Relaxed structures: AgHg2GaTe4

Biaxial strain was applied to AgHg2GaTe4 in the (001) plane. Positive strain is tensile. The atoms and the rest of the lattice relaxed, so that the only stress is the imposed one.

AgHg2GaTe4 (I-42m), relaxed in PBEsol (VASP):
{"group": "I-42m", "cell": {"a": 6.384, "c": 12.621}, "sites": [["Ag", "2a", 0, 0, 0], ["Ga", "2b", 0, 0, 0.5], ["Hg", "4d", 0, 0.5, 0.25], ["Te", "8i", 0.2431, 0.2431, 0.6168]]}

AgHg2GaTe4 (I-42m), relaxed in mBEEF (VASP):
{"group": "I-42m", "cell": {"a": 6.437, "c": 12.585}, "sites": [["Ag", "2a", 0, 0, 0], ["Ga", "2b", 0, 0, 0.5], ["Hg", "4d", 0, 0.5, 0.25], ["Te", "8i", 0.2417, 0.2417, 0.6181]]}

AgHg2GaTe4 (I-42m), relaxed in HSE06 (VASP):
{"group": "I-42m", "cell": {"a": 6.468, "c": 12.65}, "sites": [["Ag", "2a", 0, 0, 0], ["Ga", "2b", 0, 0, 0.5], ["Hg", "4d", 0, 0.5, 0.25], ["Te", "8i", 0.2393, 0.2393, 0.6175]]}

AgHg2GaTe4 (I-42m), relaxed in PBEsol+D3(BJ) (SIESTA):
{"group": "I-42m", "cell": {"a": 6.345, "c": 12.524}, "sites": [["Ag", "2a", 0, 0, 0], ["Ga", "2b", 0, 0, 0.5], ["Hg", "4d", 0, 0.5, 0.25], ["Te", "8i", 0.2429, 0.2429, 0.6174]]}

AgHg2GaTe4 (I-42m), -0.75% biaxial strain in the (001) plane, relaxed in r2SCAN (VASP):
{"group": "I-42m", "cell": {"a": 6.413, "c": 12.795}, "sites": [["Ag", "2a", 0, 0, 0], ["Ga", "2b", 0, 0, 0.5], ["Hg", "4d", 0, 0.5, 0.25], ["Te", "8i", 0.2406, 0.2406, 0.6168]]}

AgHg2GaTe4 (I-42m), -0.75% biaxial strain in the (001) plane, relaxed in PBEsol (VASP):
{"group": "I-42m", "cell": {"a": 6.337, "c": 12.751}, "sites": [["Ag", "2a", 0, 0, 0], ["Ga", "2b", 0, 0, 0.5], ["Hg", "4d", 0, 0.5, 0.25], ["Te", "8i", 0.2434, 0.2434, 0.6169]]}

AgHg2GaTe4 (I-42m), -0.75% biaxial strain in the (001) plane, relaxed in mBEEF (VASP):
{"group": "I-42m", "cell": {"a": 6.388, "c": 12.723}, "sites": [["Ag", "2a", 0, 0, 0], ["Ga", "2b", 0, 0, 0.5], ["Hg", "4d", 0, 0.5, 0.25], ["Te", "8i", 0.242, 0.242, 0.6181]]}

AgHg2GaTe4 (I-42m), -0.75% biaxial strain in the (001) plane, relaxed in HSE06 (VASP):
{"group": "I-42m", "cell": {"a": 6.42, "c": 12.773}, "sites": [["Ag", "2a", 0, 0, 0], ["Ga", "2b", 0, 0, 0.5], ["Hg", "4d", 0, 0.5, 0.25], ["Te", "8i", 0.2397, 0.2397, 0.6175]]}

AgHg2GaTe4 (I-42m), -0.75% biaxial strain in the (001) plane, relaxed in PBEsol+D3(BJ) (SIESTA):
{"group": "I-42m", "cell": {"a": 6.297, "c": 12.656}, "sites": [["Ag", "2a", 0, 0, 0], ["Ga", "2b", 0, 0, 0.5], ["Hg", "4d", 0, 0.5, 0.25], ["Te", "8i", 0.2431, 0.2431, 0.6175]]}

AgHg2GaTe4 (I-42m), -1.5% biaxial strain in the (001) plane, relaxed in r2SCAN (VASP):
{"group": "I-42m", "cell": {"a": 6.365, "c": 12.922}, "sites": [["Ag", "2a", 0, 0, 0], ["Ga", "2b", 0, 0, 0.5], ["Hg", "4d", 0, 0.5, 0.25], ["Te", "8i", 0.2409, 0.2409, 0.6168]]}

AgHg2GaTe4 (I-42m), -1.5% biaxial strain in the (001) plane, relaxed in PBEsol (VASP):
{"group": "I-42m", "cell": {"a": 6.289, "c": 12.879}, "sites": [["Ag", "2a", 0, 0, 0], ["Ga", "2b", 0, 0, 0.5], ["Hg", "4d", 0, 0.5, 0.25], ["Te", "8i", 0.2436, 0.2436, 0.6169]]}

AgHg2GaTe4 (I-42m), -1.5% biaxial strain in the (001) plane, relaxed in mBEEF (VASP):
{"group": "I-42m", "cell": {"a": 6.34, "c": 12.832}, "sites": [["Ag", "2a", 0, 0, 0], ["Ga", "2b", 0, 0, 0.5], ["Hg", "4d", 0, 0.5, 0.25], ["Te", "8i", 0.2423, 0.2423, 0.6181]]}

AgHg2GaTe4 (I-42m), -1.5% biaxial strain in the (001) plane, relaxed in HSE06 (VASP):
{"group": "I-42m", "cell": {"a": 6.371, "c": 12.894}, "sites": [["Ag", "2a", 0, 0, 0], ["Ga", "2b", 0, 0, 0.5], ["Hg", "4d", 0, 0.5, 0.25], ["Te", "8i", 0.24, 0.24, 0.6175]]}

AgHg2GaTe4 (I-42m), -1.5% biaxial strain in the (001) plane, relaxed in PBEsol+D3(BJ) (SIESTA):
{"group": "I-42m", "cell": {"a": 6.25, "c": 12.782}, "sites": [["Ag", "2a", 0, 0, 0], ["Ga", "2b", 0, 0, 0.5], ["Hg", "4d", 0, 0.5, 0.25], ["Te", "8i", 0.2432, 0.2432, 0.6175]]}

AgHg2GaTe4 (I-42m), -2.25% biaxial strain in the (001) plane, relaxed in r2SCAN (VASP):
{"group": "I-42m", "cell": {"a": 6.316, "c": 13.047}, "sites": [["Ag", "2a", 0, 0, 0], ["Ga", "2b", 0, 0, 0.5], ["Hg", "4d", 0, 0.5, 0.25], ["Te", "8i", 0.2412, 0.2412, 0.6168]]}

AgHg2GaTe4 (I-42m), -2.25% biaxial strain in the (001) plane, relaxed in PBEsol (VASP):
{"group": "I-42m", "cell": {"a": 6.241, "c": 13.006}, "sites": [["Ag", "2a", 0, 0, 0], ["Ga", "2b", 0, 0, 0.5], ["Hg", "4d", 0, 0.5, 0.25], ["Te", "8i", 0.2438, 0.2438, 0.617]]}

AgHg2GaTe4 (I-42m), -2.25% biaxial strain in the (001) plane, relaxed in mBEEF (VASP):
{"group": "I-42m", "cell": {"a": 6.292, "c": 12.93}, "sites": [["Ag", "2a", 0, 0, 0], ["Ga", "2b", 0, 0, 0.5], ["Hg", "4d", 0, 0.5, 0.25], ["Te", "8i", 0.2428, 0.2428, 0.6181]]}

AgHg2GaTe4 (I-42m), -2.25% biaxial strain in the (001) plane, relaxed in HSE06 (VASP):
{"group": "I-42m", "cell": {"a": 6.323, "c": 13.015}, "sites": [["Ag", "2a", 0, 0, 0], ["Ga", "2b", 0, 0, 0.5], ["Hg", "4d", 0, 0.5, 0.25], ["Te", "8i", 0.2403, 0.2403, 0.6176]]}

AgHg2GaTe4 (I-42m), -2.25% biaxial strain in the (001) plane, relaxed in PBEsol+D3(BJ) (SIESTA):
{"group": "I-42m", "cell": {"a": 6.202, "c": 12.91}, "sites": [["Ag", "2a", 0, 0, 0], ["Ga", "2b", 0, 0, 0.5], ["Hg", "4d", 0, 0.5, 0.25], ["Te", "8i", 0.2435, 0.2435, 0.6175]]}

AgHg2GaTe4 (I-42m), -2.25% biaxial strain in the (001) plane, other dimensions held, relaxed in r2SCAN (VASP):
{"group": "I-42m", "cell": {"a": 6.316, "c": 12.668}, "sites": [["Ag", "2a", 0, 0, 0], ["Ga", "2b", 0, 0, 0.5], ["Hg", "4d", 0, 0.5, 0.25], ["Te", "8i", 0.2413, 0.2413, 0.6168]]}

AgHg2GaTe4 (I-42m), -2.25% biaxial strain in the (001) plane, other dimensions held, relaxed in PBEsol (VASP):
{"group": "I-42m", "cell": {"a": 6.241, "c": 12.621}, "sites": [["Ag", "2a", 0, 0, 0], ["Ga", "2b", 0, 0, 0.5], ["Hg", "4d", 0, 0.5, 0.25], ["Te", "8i", 0.2437, 0.2437, 0.6169]]}

AgHg2GaTe4 (I-42m), -2.25% biaxial strain in the (001) plane, other dimensions held, relaxed in mBEEF (VASP):
{"group": "I-42m", "cell": {"a": 6.292, "c": 12.586}, "sites": [["Ag", "2a", 0, 0, 0], ["Ga", "2b", 0, 0, 0.5], ["Hg", "4d", 0, 0.5, 0.25], ["Te", "8i", 0.2428, 0.2428, 0.618]]}

AgHg2GaTe4 (I-42m), -2.25% biaxial strain in the (001) plane, other dimensions held, relaxed in HSE06 (VASP):
{"group": "I-42m", "cell": {"a": 6.323, "c": 12.65}, "sites": [["Ag", "2a", 0, 0, 0], ["Ga", "2b", 0, 0, 0.5], ["Hg", "4d", 0, 0.5, 0.25], ["Te", "8i", 0.2405, 0.2405, 0.6174]]}

AgHg2GaTe4 (I-42m), -2.25% biaxial strain in the (001) plane, other dimensions held, relaxed in PBEsol+D3(BJ) (SIESTA):
{"group": "I-42m", "cell": {"a": 6.202, "c": 12.525}, "sites": [["Ag", "2a", 0, 0, 0], ["Ga", "2b", 0, 0, 0.5], ["Hg", "4d", 0, 0.5, 0.25], ["Te", "8i", 0.2434, 0.2434, 0.6174]]}
